Relaxed point defects in Ta2O5 (Pbam)

Each is one defect in a periodic cell, named by the atoms that it adds and removes. Nearby atoms may have rearranged, and its site needn't be the most stable one. Unless it was free, the lattice is the bulk crystal's, which may come from another functional.

Zr in place of one Ta atom (O40Ta15Zr, charge +1), loosely relaxed in r2SCAN:
56
Lattice="6.2104 -7.3281 0 6.2104 7.3281 0 6.2104 0 7.5768" pbc="T T T"
Ta 7.633 -2.914 0.006
O 6.954 2.715 0.04
O 9.249 3.678 0.004
O 5.486 4.605 0.004
O 5.489 -2.558 0.076
O 2.516 -1.069 0.051
O 6.064 7.075 0.073
Zr 1.488 0.822 0.184
O 7.478 -2.562 1.902
O 10.37 -1.312 1.879
O 4.485 -0.798 1.917
O 8.056 1.124 1.927
O 4.877 2.388 1.857
O 11.221 2.477 1.859
O 7.455 4.795 1.907
O 8.227 -6.137 1.998
O 11.838 -2.694 3.741
O 5.448 -2.62 3.696
O 12.441 -0.151 3.68
Ta 8.161 1.043 3.737
Ta 11.097 2.824 3.735
O 9.185 3.29 3.74
Ta 11.054 -4.575 3.77
O 9.462 -3.41 3.795
Ta 7.656 -2.818 3.783
Ta 10.651 -1.042 3.765
O 8.595 -0.914 3.843
Ta 4.681 -0.727 3.834
Ta 14.102 0.709 3.788
O 10.171 0.936 3.76
O 13.194 2.641 3.78
Ta 7.649 4.523 3.797
O 8.73 6.209 3.771
O 9.989 -6.259 3.917
O 6.863 2.58 3.912
O 6.341 0.114 4.048
O 11.287 2.609 5.62
O 11.094 -4.727 5.693
O 13.678 -2.577 5.695
O 7.384 -2.47 5.659
O 10.594 -1.212 5.66
O 14.197 1.108 5.675
O 10.493 6.142 5.681
O 8.659 1.342 5.968
O 9.744 1.127 6.974
O 12.985 -4.683 7.522
O 12.086 0.475 7.52
Ta 14.07 0.909 7.526
Ta 11.131 2.71 7.525
Ta 10.891 -4.529 7.563
O 14.572 -0.977 7.571
Ta 16.741 -1.013 7.576
Ta 10.718 -0.922 7.564
O 16.132 0.99 7.572
O 9.388 3.747 7.572
Ta 13.746 4.652 7.571

Zr in place of one Ta atom (O80Ta31Zr, charge -1), loosely relaxed in r2SCAN:
112
Lattice="-6.2104 -7.3281 7.5768 6.2104 -7.3281 7.5768 -6.2104 7.3281 7.5768" pbc="T T T"
Ta 1.438 -2.882 3.79
O -0.657 -2.571 3.786
Ta -1.679 -0.819 3.786
O -2.513 1.051 3.779
O -1.317 -4.662 5.678
O 1.277 -2.614 5.687
O -1.796 -1.079 5.683
O -4.42 1.092 5.68
Ta 1.656 -6.51 7.577
Zr -4.399 -6.308 7.577
O -2.176 -6.343 7.576
O 3.651 -6.262 7.576
O 0.626 -4.753 7.576
O -5.517 -4.538 7.578
Ta -1.479 -4.407 7.577
O -3.212 -3.671 7.577
Ta 1.461 -2.898 7.577
Ta -4.959 -2.633 7.577
O -0.657 -2.563 7.578
O -3.704 -1.047 7.576
Ta -1.686 -0.814 7.576
O -6.144 -0.264 7.577
Ta -4.56 0.857 7.577
O -2.523 1.04 7.576
O -5.593 2.572 7.577
O -3.075 3.572 7.577
Ta -4.727 4.451 7.577
O -1.928 -8.505 9.484
O 4.424 -8.395 9.474
O 1.751 -6.244 9.473
O -7.399 -4.905 9.48
O -1.316 -4.665 9.475
O 1.279 -2.615 9.467
O -5.07 -2.39 9.479
O -1.798 -1.078 9.47
O -4.419 1.092 9.474
O -7.518 2.671 9.465
O -4.922 4.695 9.475
O -4.205 -6.049 9.562
O -6.161 -0.232 11.346
O -8.52 1.009 11.326
O 3.03 -10.956 11.359
O -0.766 -10.024 11.372
Ta 1.297 -10.009 11.364
O 2.493 -8.371 11.362
O -3.881 -8.327 11.369
Ta -1.769 -8.238 11.375
O 0.05 -7.561 11.385
O -6.265 -7.103 11.373
Ta 1.658 -6.498 11.365
Ta -4.462 -6.398 11.374
O -2.309 -6.319 11.405
O 0.629 -4.745 11.367
Ta -7.545 -4.629 11.367
O -5.497 -4.609 11.395
Ta -1.477 -4.432 11.368
O -9.284 -3.692 11.363
O -3.18 -3.628 11.369
Ta 1.438 -2.882 11.365
O -6.976 -2.696 11.358
Ta -4.913 -2.681 11.367
O -0.657 -2.571 11.366
O -3.717 -1.043 11.37
Ta -7.98 -0.91 11.355
Ta -1.679 -0.819 11.366
Ta -4.552 0.83 11.366
O -2.513 1.051 11.375
O -5.582 2.584 11.363
Ta -7.688 2.896 11.362
O -8.139 -1.179 13.246
O -10.416 1.279 13.168
O -1.187 -12.232 13.25
O 1.14 -9.72 13.251
O -1.964 -8.522 13.267
O -4.245 -6.08 13.275
O -7.401 -4.928 13.257
O -1.308 -4.656 13.265
O 1.287 -2.633 13.257
O -5.077 -2.396 13.252
O -1.784 -1.068 13.256
O -4.459 1.085 13.258
O -0.151 -14.288 15.154
Ta -1.314 -12 15.153
O -3.067 -11.028 15.153
O -0.793 -10.021 15.154
O -3.898 -8.308 15.154
Ta -1.783 -8.229 15.153
O -6.284 -7.044 15.154
Ta -4.458 -6.373 15.154
O -2.316 -6.304 15.153
Ta -7.515 -4.667 15.153
O -5.471 -4.581 15.154
Ta -1.493 -4.386 15.153
O -3.183 -3.581 15.154
O -7.006 -2.728 15.154
Ta -4.942 -2.608 15.154
O -0.629 -2.549 15.155
O -10.044 -1.055 15.154
O -3.677 -1.037 15.153
Ta -7.985 -0.93 15.153
Ta -1.641 -0.801 15.153
O -6.074 -0.396 15.153
O -1.964 -8.522 17.041
O -4.244 -6.081 17.032
O -7.403 -4.928 17.051
O -5.077 -2.394 17.056
O -3.881 -8.327 18.939
O -6.265 -7.103 18.932
Ta -4.461 -6.397 18.934
Ta -7.545 -4.629 18.941
O -5.497 -4.609 18.911
O -9.284 -3.693 18.946
